Relaxed crystal structures

YSi2 (P6/mmm), relaxed in PBEsol:
{"group": "P6/mmm", "cell": {"a": 4.067, "c": 3.892}, "sites": [["Y", "1a", 0, 0, 0], ["Si", "2d", "1/3", "2/3", 0.5]]}
